Relaxed structures: Im-3m Mo(100) on P42/mnm TiO2(100)

4 cells of Mo(100) on 3 of TiO2(100), with [01-1] along [010]; the film is strained by +3.0% and −0.4% in the plane and −0.7% along its normal. The learned potential PET-MAD placed the film on the substrate, for up to three pairs of terminations. DFT then relaxed up to 6 Å on each side of the interface, with the rest of the substrate held and the rest of the film rigid, and the same atoms of each slab alone.

The interface (Mo32O48Ti24), relaxed in r2SCAN+rVV10:
104
Lattice="0 4.5875 0 -8.8722 0 0 0 0 44.8" pbc="T T F"
O -5.917 1.715 7.221
O -2.959 1.715 7.221
O -0.002 1.715 7.221
Ti -7.397 2.211 8.196
Ti -4.44 2.211 8.196
Ti -1.482 2.211 8.196
O -8.87 3.413 8.978
O -5.912 3.413 8.978
O -2.955 3.413 8.978
O -7.392 1.005 9.565
O -4.435 1.005 9.565
O -1.478 1.005 9.565
Ti -5.925 4.555 10.438
Ti -2.967 4.555 10.438
Ti -0.01 4.555 10.438
O -7.394 3.74 11.333
O -4.437 3.74 11.333
O -1.479 3.74 11.333
O -5.914 1.45 11.847
O -2.957 1.45 11.847
O 0.001 1.45 11.847
Ti -7.394 2.294 12.752
Ti -4.436 2.294 12.752
Ti -1.479 2.294 12.752
O -5.915 3.192 13.65
O -2.957 3.192 13.65
O 0 3.192 13.65
O -7.394 0.898 14.147
O -4.436 0.898 14.147
O -1.479 0.898 14.147
Ti -5.915 0 15.045
Ti -2.957 0 15.045
Ti 0 0 15.045
O -7.394 3.689 15.943
O -4.436 3.689 15.943
O -1.479 3.689 15.943
O -5.915 1.396 16.441
O -2.957 1.396 16.441
O 0 1.396 16.441
Ti -7.394 2.294 17.339
Ti -4.436 2.294 17.339
Ti -1.479 2.294 17.339
O -5.915 3.192 18.237
O -2.957 3.192 18.237
O 0 3.192 18.237
O -7.394 0.898 18.735
O -4.436 0.898 18.735
O -1.479 0.898 18.735
Ti -5.915 0 19.633
Ti -2.957 0 19.633
Ti 0 0 19.633
O -7.396 3.689 20.549
O -4.432 3.683 20.519
O -1.473 3.696 20.546
O -8.853 1.394 21.088
O -5.937 1.368 21.084
O -2.941 1.375 21.077
Ti -4.452 2.255 21.823
Ti -1.427 2.304 21.956
Ti -7.439 2.355 21.968
O -5.872 3.275 22.776
O -2.966 3.26 22.822
O -0.009 3.25 22.89
O -1.439 1.047 23.447
O -4.431 1.086 23.393
O -7.402 1.048 23.526
Ti -2.941 0.025 24.008
Ti -5.92 0.005 24.055
Ti -8.819 4.564 24.39
O -7.229 3.603 25.042
O -1.705 3.997 25.346
O -4.372 4.111 25.306
Mo -3.041 3.029 26.82
Mo -5.169 0.541 26.946
Mo -0.892 0.55 26.925
Mo -7.555 2.923 26.872
Mo -7.502 0.569 28.313
Mo -3.087 0.634 28.349
Mo -5.334 2.868 28.325
Mo -0.824 2.877 28.344
Mo -3.071 2.895 29.93
Mo -5.296 0.598 29.958
Mo -0.834 0.597 29.951
Mo -7.499 2.878 29.955
Mo -7.507 0.586 31.441
Mo -3.065 0.589 31.442
Mo -5.279 2.886 31.439
Mo -0.852 2.889 31.448
Mo -5.283 0.588 33.053
Mo -0.847 0.588 33.053
Mo -7.501 2.882 33.053
Mo -3.065 2.882 33.053
Mo -7.5 0.59 34.57
Mo -3.064 0.59 34.57
Mo -5.282 2.884 34.57
Mo -0.846 2.884 34.57
Mo -5.28 0.589 36.219
Mo -0.844 0.589 36.219
Mo -7.498 2.883 36.219
Mo -3.062 2.883 36.219
Mo -7.494 0.592 37.542
Mo -3.058 0.592 37.542
Mo -5.276 2.886 37.542
Mo -0.84 2.886 37.542

The strained slab of Im-3m Mo(100) alone (Mo32), relaxed in r2SCAN+rVV10:
32
Lattice="0 4.5875 0 -8.8722 0 0 0 0 24" pbc="T T F"
Mo -5.253 0.596 6.71
Mo -0.817 0.596 6.71
Mo -7.471 2.89 6.71
Mo -3.035 2.89 6.71
Mo -7.472 0.597 8.043
Mo -3.035 0.597 8.043
Mo -5.254 2.89 8.043
Mo -0.818 2.89 8.043
Mo -5.254 0.596 9.691
Mo -0.818 0.596 9.691
Mo -7.472 2.89 9.691
Mo -3.036 2.89 9.691
Mo -7.472 0.596 11.177
Mo -3.036 0.596 11.177
Mo -5.254 2.89 11.177
Mo -0.818 2.89 11.177
Mo -5.254 0.597 12.794
Mo -0.818 0.597 12.794
Mo -7.472 2.89 12.794
Mo -3.036 2.89 12.794
Mo -7.471 0.598 14.311
Mo -3.035 0.598 14.311
Mo -5.253 2.892 14.311
Mo -0.817 2.892 14.311
Mo -5.252 0.597 15.96
Mo -0.816 0.597 15.96
Mo -7.47 2.891 15.96
Mo -3.034 2.891 15.96
Mo -7.465 0.601 17.283
Mo -3.029 0.601 17.283
Mo -5.247 2.894 17.283
Mo -0.811 2.894 17.283
